Relaxed surfaces of NaIr2Si2 (I4/mmm)

Miller indices refer to the conventional cell with roughly a = 4.1 Å, c = 9.9 Å. A slab's termination, or an adsorbate's site, needn't be the most stable one. Unless it was free, the lattice is the bulk crystal's, which may come from another functional.

A (100) slab (10 Ir, 5 Na and 10 Si atoms), relaxed in r2SCAN:
25
Lattice="4.0743 0 0 0 9.7978 0 0 0 22.9685" pbc="T T F"
Na 0 0 7.012
Si 0 3.632 7.311
Si 0 6.166 7.311
Ir 2.037 2.548 7.532
Ir 2.037 7.25 7.532
Si 2.037 1.227 9.433
Na 2.037 4.899 9.374
Si 2.037 8.571 9.433
Ir 0 2.443 9.459
Ir 0 7.354 9.459
Na 0 0 11.484
Ir 2.037 2.438 11.484
Si 0 3.652 11.484
Si 0 6.146 11.484
Ir 2.037 7.36 11.484
Si 2.037 1.227 13.535
Ir 0 2.443 13.51
Ir 0 7.354 13.51
Si 2.037 8.571 13.535
Na 2.037 4.899 13.595
Ir 2.037 2.548 15.436
Ir 2.037 7.25 15.436
Si 0 3.632 15.657
Si 0 6.166 15.657
Na 0 0 15.957

A (100) slab with CO added as an adsorbate (1 C, 20 Ir, 10 Na, 1 O and 20 Si atoms), relaxed in r2SCAN with the first 30 atoms held:
52
Lattice="8.1485 0 0 0 9.7978 0 0 0 22.9685" pbc="T T F"
Na 0 0 5.762
Na 4.074 0 5.762
Si 0 3.632 6.061
Si 4.074 3.632 6.061
Si 0 6.166 6.061
Si 4.074 6.166 6.061
Ir 2.037 2.548 6.282
Ir 6.111 2.548 6.282
Ir 2.037 7.25 6.282
Ir 6.111 7.25 6.282
Na 2.037 4.899 8.124
Na 6.111 4.899 8.124
Si 2.037 1.227 8.183
Si 6.111 1.227 8.183
Ir 0 2.443 8.209
Ir 4.074 2.443 8.209
Ir 0 7.354 8.209
Ir 4.074 7.354 8.209
Si 2.037 8.571 8.183
Si 6.111 8.571 8.183
Na 0 0 10.234
Na 4.074 0 10.234
Ir 2.037 2.438 10.234
Ir 6.111 2.438 10.234
Si 0 3.652 10.234
Si 4.074 3.652 10.234
Si 0 6.146 10.234
Si 4.074 6.146 10.234
Ir 2.037 7.36 10.234
Ir 6.111 7.36 10.234
Si 2.037 1.201 12.271
Si 6.111 1.216 12.28
Ir 0.032 2.423 12.264
Ir 4.042 2.424 12.265
Na 2.037 4.912 12.327
Na 6.111 4.894 12.318
Ir 0 7.345 12.266
Ir 4.075 7.345 12.266
Si 2.037 8.557 12.292
Si 6.112 8.567 12.288
Ir 6.112 2.554 14.15
Ir 2.037 7.242 14.194
Ir 6.112 7.228 14.18
Ir 2.038 2.526 14.328
Si 4.112 3.629 14.371
Si 8.112 3.629 14.37
Si 0.002 6.164 14.426
Si 4.073 6.164 14.427
Na 4.11 9.794 14.697
Na 8.113 9.793 14.697
C 2.035 2.275 16.155
O 2.033 2.017 17.283
